Relaxed structures from a DFT study of the aqueous equilibrium [Sn(OH)2(H2O)] ⇌ [Sn(OH)3]⁻ + H⁺

They can include metastable forms and fragments. Learned potentials proposed many of the starting structures.

A dissolved species (4 H, 3 O and 1 Sn atoms, singlet), relaxed in B3LYP-D4 in a continuum of water:
8
pbc="F F F"
Sn -0.985 0.491 0.629
O 0.839 0.584 1.623
O 0.349 0.621 -1.408
O -0.699 -1.571 0.64
H 1.059 1.495 1.874
H 1.068 -0.035 -1.418
H -0.16 0.453 -2.22
H -1.47 -2.037 0.281

A dissolved species (6 H, 4 O and 1 Sn atoms, singlet), relaxed in B3LYP-D4 in a continuum of water:
11
pbc="F F F"
Sn 0.174 -0.771 -0.025
O -1.777 -0.921 1.711
O 0.639 1.05 0.894
O 1.756 0.039 -1.959
O -1.239 0.324 -1.105
H -2.113 -0.031 1.908
H -1.713 -0.242 -1.735
H 1.7 1.005 -2.049
H 1.35 0.941 1.544
H 2.689 -0.134 -1.751
H -1.467 -1.261 2.567

A dissolved species (2 H, 2 O and 1 Sn atoms, singlet), relaxed in B3LYP-D4 in a continuum of water:
5
pbc="F F F"
Sn -0.809 -0.691 0.012
O 0.384 0.253 1.399
O 0.286 0.316 -1.409
H 0.15 0.009 2.309
H -0.01 0.113 -2.311

A dissolved species (6 H, 4 O and 1 Sn atoms, singlet), relaxed in B3LYP-D4 in a continuum of water:
11
pbc="F F F"
Sn 0.483 -0.452 -0.152
O 1.367 1.487 -1.676
O -1.422 0.168 -0.746
O -0.88 -1.788 1.66
O 0.374 1.073 1.27
H 1.437 1.209 -2.604
H 0.729 2.22 -1.687
H -1.745 -0.367 -1.488
H -0.298 -2.094 2.374
H -1.248 -2.603 1.28
H 1.202 1.148 1.768

A dissolved species with 12 outer waters (28 H, 15 O and 1 Sn atoms, singlet), relaxed in B3LYP-D4 in a continuum of water:
44
pbc="F F F"
Sn -0.944 -2.364 -1.125
O -1.169 -0.782 -2.526
O 1.214 -1.589 -0.744
O -1.47 -0.966 0.354
H -1.236 -1.133 -3.428
H 1.269 -0.68 -1.144
H -1.245 -1.318 1.245
H 2.035 -2.062 -1.077
O -0.537 -1.968 2.845
H -0.778 -1.43 3.613
H 0.391 -1.708 2.629
O 4.482 -2.062 1.109
H 5.132 -1.352 1.221
H 3.642 -1.705 1.488
O 0.96 0.805 -2.007
H 0.595 1.215 -1.183
H 0.177 0.32 -2.379
O -2.419 3.03 -0.494
H -2.706 2.35 -1.152
H -3.032 2.902 0.261
O -3.259 0.932 -2.112
H -3.677 0.523 -1.319
H -2.489 0.335 -2.296
O 3.549 0.068 -2.785
H 4.182 0.726 -2.461
H 2.667 0.403 -2.505
O 1.652 1.526 2.172
H 0.886 1.596 1.546
H 1.297 1.781 3.037
O -0.308 1.462 0.315
H -1.028 2.098 0.086
H -0.749 0.566 0.341
O 1.959 -1.201 1.906
H 1.913 -0.224 2.053
H 1.651 -1.32 0.978
O -4.088 2.351 1.684
H -4.956 2.765 1.815
H -3.667 2.373 2.559
O -4.053 -0.173 0.336
H -4.088 0.652 0.861
H -3.109 -0.483 0.403
O 3.606 -2.415 -1.515
H 4.02 -2.291 -0.628
H 3.727 -1.553 -1.978

A dissolved species with 12 outer waters (28 H, 15 O and 1 Sn atoms, singlet), relaxed in B3LYP-D4 in a continuum of water:
44
pbc="F F F"
Sn -0.75 -2.214 1.331
O -1.401 -1.727 -0.604
O 1.331 -1.285 0.867
O -1.443 -0.321 1.92
H -1.42 -2.501 -1.188
H 1.385 -0.298 0.682
H -1.176 -0.157 2.853
H 1.726 -1.731 0.063
O -0.612 0.052 -4.176
H -0.597 0.858 -4.713
H -1.14 0.288 -3.365
O -4.547 0.818 -1.161
H -5.126 0.14 -1.541
H -4.401 0.535 -0.222
O -1.036 1.889 0.431
H -1.201 1.11 1.029
H -1.331 1.55 -0.446
O -1.881 0.544 -1.851
H -2.855 0.661 -1.752
H -1.693 -0.326 -1.387
O 2.146 -0.672 3.576
H 2.486 0.231 3.363
H 1.975 -1.062 2.696
O 1.882 -0.582 -3.348
H 0.965 -0.366 -3.672
H 2.393 -0.797 -4.144
O 2.729 1.676 -2.025
H 2.486 0.864 -2.535
H 3.696 1.662 -1.974
O -4.043 0.145 1.446
H -3.086 -0.06 1.646
H -4.538 -0.626 1.762
O 2.29 -2.427 -1.357
H 2.096 -1.804 -2.101
H 1.78 -3.226 -1.557
O -0.353 0.01 4.503
H 0.553 -0.277 4.224
H -0.654 -0.673 5.121
O 1.587 1.321 0.435
H 2.001 1.482 -0.449
H 0.645 1.64 0.377
O 2.87 1.878 2.771
H 3.812 2.013 2.592
H 2.451 1.762 1.881

A dissolved species with 12 outer waters (30 H, 16 O and 1 Sn atoms, singlet), relaxed in B3LYP-D4 in a continuum of water:
47
pbc="F F F"
Sn 0.042 -0.326 -0.097
O -1.891 -0.989 1.46
O 0.388 1.342 1.168
O 1.569 0.91 -1.839
O -1.437 0.825 -1.049
H -2.502 -0.23 1.657
H -1.826 0.296 -1.77
H 1.607 1.831 -1.479
H 0.919 1.046 1.934
H 2.443 0.48 -1.661
H -1.437 -1.216 2.312
O 3.444 -1.423 1.386
H 3.024 -2.296 1.318
H 4.327 -1.607 1.745
O 0.392 -0.811 -3.726
H 0.708 -0.068 -3.171
H -0.519 -1.002 -3.409
O 2.243 -2.596 -2.761
H 1.799 -3.169 -2.118
H 1.524 -2.014 -3.119
O 1.847 -0.044 3.193
H 2.379 0.273 3.938
H 2.473 -0.526 2.602
O -2.213 -1.31 -2.835
H -2.933 -1.452 -3.467
H -2.438 -1.853 -2.038
O 3.727 -0.692 -1.365
H 3.262 -1.423 -1.839
H 3.653 -0.924 -0.416
O -1.42 3.442 -1.166
H -1.472 2.436 -1.216
H -1.968 3.782 -1.888
O 1.302 3.281 -0.479
H 0.429 3.546 -0.839
H 1.049 2.638 0.236
O -0.454 -1.463 3.726
H 0.405 -0.999 3.572
H -0.218 -2.39 3.882
O -3.525 1.131 1.881
H -2.88 1.888 1.821
H -3.898 1.183 2.774
O -2.822 -2.672 -0.528
H -2.376 -3.527 -0.44
H -2.51 -2.14 0.242
O -1.63 3.039 1.624
H -1.722 3.385 0.712
H -0.862 2.407 1.536

A dissolved species with 12 outer waters (30 H, 16 O and 1 Sn atoms, singlet), relaxed in B3LYP-D4 in a continuum of water:
47
pbc="F F F"
Sn -0.295 -1.533 0.678
O -1.856 -0.989 2.559
O 0.69 0.242 1.276
O 1.361 -1.34 -1.429
O -1.567 -0.328 -0.512
H -2.444 -0.264 2.242
H -2.065 -0.926 -1.114
H 1.521 -0.366 -1.466
H 1.46 -0.03 1.821
H 2.193 -1.699 -1.041
H -2.443 -1.772 2.699
O 4.545 0.632 -0.664
H 3.617 0.969 -0.775
H 4.962 0.74 -1.532
O -0.752 2.324 2.156
H -0.18 1.561 1.863
H -1.649 2.058 1.867
O -3.41 -3.232 2.949
H -4.263 -3.174 2.49
H -2.972 -4 2.549
O 2.988 -0.93 2.51
H 2.681 -1.651 3.079
H 3.257 -1.367 1.669
O -3.057 1.062 1.166
H -3.982 1.179 0.906
H -2.602 0.566 0.421
O 0.054 4.556 0.857
H -0.273 3.753 1.348
H -0.678 5.188 0.89
O -1.474 1.738 -2.223
H -2.375 2.091 -2.183
H -1.461 0.991 -1.561
O 0.549 3.498 -1.653
H 0.341 3.924 -0.788
H -0.24 2.941 -1.862
O -2.717 -2.095 -2.391
H -1.826 -2.319 -2.76
H -3.028 -2.913 -1.975
O -0.184 -2.491 -3.369
H 0.099 -3.411 -3.478
H 0.429 -2.109 -2.694
O 3.691 -1.861 -0.026
H 4.347 -2.563 -0.155
H 4.135 -1.016 -0.302
O 1.928 1.269 -0.858
H 1.494 2.106 -1.159
H 1.453 0.99 -0.025

A dissolved species (3 H, 3 O and 1 Sn atoms, charge -1, singlet), relaxed in B3LYP-D4 in a continuum of water:
7
pbc="F F F"
Sn -0.295 -0.674 -0.517
O 1.642 -0.221 0.262
O -0.534 1.359 -1.061
O -1.223 -0.084 1.299
H 2.212 -1.004 0.207
H -0.303 1.489 -1.993
H -1.497 -0.865 1.804

A dissolved species (3 H, 3 O and 1 Sn atoms, charge -1, singlet), relaxed in B3LYP-D4 in a continuum of water:
7
pbc="F F F"
Sn 0.564 -0.614 0.27
O 0.761 1.468 0.638
O -1.463 -0.429 0.876
O -0.011 -0.152 -1.725
H 1.697 1.719 0.652
H -1.658 -1.063 1.583
H 0.11 -0.928 -2.294

A dissolved species (3 H, 3 O and 1 Sn atoms, charge -1, singlet), relaxed in B3LYP-D4 in a continuum of water:
7
pbc="F F F"
Sn 0.819 -0.368 -0.056
O 0.433 1.672 -0.488
O -1.06 -0.929 -0.901
O -0.114 0.074 1.795
H -0.949 -1.723 -1.447
H 0.03 -0.647 2.427
H 0.842 1.921 -1.33

A dissolved species (3 H, 3 O and 1 Sn atoms, charge -1, singlet), relaxed in B3LYP-D4 in a continuum of water:
7
pbc="F F F"
Sn 0.678 -0.577 -0.101
O 0.561 1.532 -0.416
O -1.259 -0.874 -0.916
O -0.349 -0.334 1.735
H -1.196 -1.317 -1.776
H 0.282 -0.252 2.467
H 1.284 1.821 -0.994

A dissolved species (3 H, 3 O and 1 Sn atoms, charge -1, singlet), relaxed in B3LYP-D4 in a continuum of water:
7
pbc="F F F"
Sn 0.745 -0.721 -0.314
O -1.09 -0.291 -1.293
O 1.284 1.32 -0.499
O -0.254 -0.389 1.543
H -1.548 -1.112 -1.534
H 0.571 1.899 -0.183
H 0.292 -0.706 2.28

A dissolved species with 12 outer waters (27 H, 15 O and 1 Sn atoms, charge -1, singlet), relaxed in B3LYP-D4 in a continuum of water:
43
pbc="F F F"
Sn 1.35 -0.846 1.716
O 1.62 1.137 0.979
O -0.727 -0.449 1.601
O 1.303 -1.673 -0.282
H 2.554 1.262 0.7
H -1.239 -1.19 1.993
H 2.013 -2.327 -0.38
O 4.298 1.415 0.069
H 4.202 1.138 -0.877
H 4.819 0.711 0.482
O -2.335 -2.567 2.611
H -2.664 -2.795 1.704
H -1.782 -3.319 2.872
O -1.507 1.766 2.936
H -0.709 2.341 2.872
H -1.222 0.927 2.479
O 3.88 0.745 -2.559
H 2.944 0.412 -2.566
H 4.415 0.003 -2.88
O -0.861 -1.202 -3.678
H -0.045 -0.764 -3.321
H -0.569 -1.668 -4.475
O -3.424 2.516 1.166
H -3.22 3.404 0.836
H -2.726 2.329 1.85
O 0.871 3.156 2.524
H 1.211 2.395 1.962
H 1.445 3.172 3.303
O -2.142 0.569 -0.447
H -2.688 1.238 0.02
H -1.625 0.134 0.288
O -0.896 -2.814 -1.373
H -0.973 -2.311 -2.214
H -0.109 -2.407 -0.918
O 0.141 2.008 -1.086
H 0.683 1.735 -0.294
H -0.729 1.569 -0.929
O -3.171 -2.976 0.052
H -3.522 -3.859 -0.134
H -2.337 -2.907 -0.49
O 1.287 -0.069 -2.425
H 1.321 -0.684 -1.635
H 0.868 0.749 -2.05

A dissolved species with 12 outer waters (27 H, 15 O and 1 Sn atoms, charge -1, singlet), relaxed in B3LYP-D4 in a continuum of water:
43
pbc="F F F"
Sn 1.807 -0.085 0.547
O 0.887 1.818 0.857
O -0.115 -1.002 0.728
O 1.548 0.198 -1.557
H 1.505 2.54 0.61
H -0.112 -1.578 1.521
H 1.889 -0.581 -2.05
O 2.715 2.409 -2.427
H 3.6 2.174 -2.742
H 2.305 1.542 -2.122
O -1.487 -1.709 -1.444
H -0.957 -1.547 -0.611
H -1.402 -0.84 -1.912
O -1.567 0.054 3.922
H -2.06 0.078 3.07
H -0.889 0.765 3.81
O -2.481 0.162 1.303
H -3.133 -0.413 0.845
H -1.598 -0.239 1.064
O -1.533 2.321 -0.202
H -2.053 1.656 0.301
H -0.614 2.191 0.166
O -0.262 -2.291 3.306
H -0.694 -1.455 3.616
H 0.611 -2.291 3.725
O 2.434 -2.115 -2.961
H 3.061 -2.596 -2.4
H 1.6 -2.648 -2.926
O 2.673 3.832 -0.101
H 2.771 3.35 -0.962
H 3.542 3.765 0.324
O -0.907 0.786 -2.456
H 0.03 0.586 -2.174
H -1.229 1.376 -1.734
O 0.028 -3.425 -2.901
H 0.043 -4.269 -2.425
H -0.553 -2.83 -2.357
O 0.281 2.053 3.438
H 1.114 1.941 3.92
H 0.531 1.978 2.468
O -3.992 -1.554 -0.341
H -3.124 -1.703 -0.797
H -4.214 -2.408 0.059

A dissolved species with 12 outer waters (27 H, 15 O and 1 Sn atoms, charge -1, singlet), relaxed in B3LYP-D4 in a continuum of water:
43
pbc="F F F"
Sn 1.12 -1.55 -0.526
O 1.195 0.365 0.425
O -0.689 -2.062 0.491
O -0.067 -0.687 -2.079
H 2.126 0.669 0.435
H -0.486 -2.519 1.337
H -0.487 -1.391 -2.619
O -2.379 -3.479 -0.969
H -3.253 -3.091 -0.812
H -1.75 -2.95 -0.388
O -2.474 -0.112 0.937
H -1.851 -0.877 0.786
H -2.385 0.407 0.103
O -0.445 3.643 2.139
H -0.488 2.677 2.357
H -1.357 3.96 2.224
O -1.385 -2.838 -3.431
H -2.104 -2.524 -4
H -1.824 -3.094 -2.579
O 1.503 0.777 -3.65
H 0.913 0.201 -3.075
H 2.179 0.176 -3.997
O 0.192 2.715 -0.446
H -0.027 3.194 0.383
H 0.527 1.828 -0.131
O -1.907 1.178 -1.481
H -1.268 0.455 -1.738
H -1.303 1.879 -1.15
O 0.009 -0.921 4.414
H 0.867 -0.714 4.813
H -0.132 -0.218 3.724
O -0.424 0.921 2.466
H 0.264 0.713 1.768
H -1.259 0.628 2.022
O 2.488 2.771 -2.008
H 2.191 2.061 -2.628
H 1.688 2.939 -1.46
O 3.831 1.469 0.013
H 4.418 0.8 -0.371
H 3.429 1.933 -0.765
O -0.061 -3.265 2.992
H 0.837 -3.624 2.94
H 0.024 -2.442 3.537
